Relaxed structures: Pm-3m ScPd3(111) on Fm-3m Al(111)

1 cell of ScPd3(111) on 4 of Al(111), with [01-1] along [10-1]; the film is strained by +0.3% and +0.3% in the plane and +0.0% along its normal. The learned potential PET-MAD placed the film on the substrate, for up to three pairs of terminations. DFT then relaxed up to 6 Å on each side of the interface, with the rest of the substrate held and the rest of the film rigid, and the same atoms of each slab alone.

The interface (24 Al, 18 Pd and 6 Sc atoms), relaxed in r2SCAN+rVV10:
48
Lattice="5.6254 0 0 -2.8127 4.8717 0 0 0 38.4" pbc="T T F"
Al 1.405 0.803 6.706
Al 4.217 0.803 6.706
Al -0.002 3.239 6.706
Al 2.811 3.239 6.706
Al 0.002 1.62 9.024
Al 2.814 1.62 9.024
Al -1.405 4.056 9.024
Al 1.408 4.056 9.024
Al 0 0 11.321
Al 2.813 0 11.321
Al -1.406 2.436 11.321
Al 1.406 2.436 11.321
Al 1.406 0.812 13.617
Al 4.219 0.812 13.617
Al 0 3.248 13.617
Al 2.813 3.248 13.617
Al -0.009 1.629 15.914
Al 2.799 1.618 15.916
Al -1.408 4.075 15.916
Al 1.379 4.075 15.921
Al 1.403 2.449 18.178
Al 4.202 2.445 18.176
Al 2.799 4.867 18.178
Al 2.803 0.004 18.295
Pd 1.377 0.827 20.218
Pd 4.229 0.83 20.224
Pd -0.012 3.227 20.224
Sc 2.804 3.251 20.625
Pd -0.014 0.029 22.622
Pd -1.398 2.429 22.626
Pd 1.372 2.43 22.622
Sc 2.801 0.005 22.658
Sc -0.008 1.626 24.912
Pd 2.805 1.626 24.912
Pd -1.415 4.062 24.912
Pd 1.398 4.062 24.912
Pd 1.398 0.814 27.202
Pd 4.211 0.814 27.202
Pd -0.008 3.25 27.202
Sc 2.805 3.25 27.202
Pd 5.612 0 29.474
Pd 1.398 2.437 29.474
Pd 4.205 2.438 29.474
Sc -0.012 4.868 29.505
Sc -0.012 1.626 31.652
Pd 2.803 1.601 31.73
Pd -1.401 4.072 31.733
Pd 1.375 4.069 31.732

The strained slab of Pm-3m ScPd3(111) alone (18 Pd and 6 Sc atoms), relaxed in r2SCAN+rVV10:
24
Lattice="5.6254 0 0 -2.8127 4.8717 0 0 0 25.6" pbc="T T F"
Pd 1.408 0.806 7.119
Pd 4.212 0.8 7.12
Pd 0.002 3.252 7.12
Sc 2.816 3.242 7.212
Pd 1.405 2.435 9.376
Pd 4.217 2.432 9.376
Sc -0.003 4.868 9.354
Pd 2.809 4.867 9.376
Sc -0.005 1.621 11.655
Pd 2.808 1.621 11.655
Pd -1.411 4.057 11.655
Pd 1.402 4.057 11.655
Pd 1.402 0.81 13.945
Pd 4.215 0.81 13.945
Pd -0.005 3.245 13.945
Sc 2.808 3.245 13.945
Pd 1.402 2.433 16.217
Pd 4.209 2.433 16.216
Sc -0.008 4.864 16.248
Pd 2.803 4.867 16.218
Sc -0.008 1.621 18.395
Pd 2.807 1.596 18.473
Pd -1.398 4.067 18.476
Pd 1.379 4.064 18.475
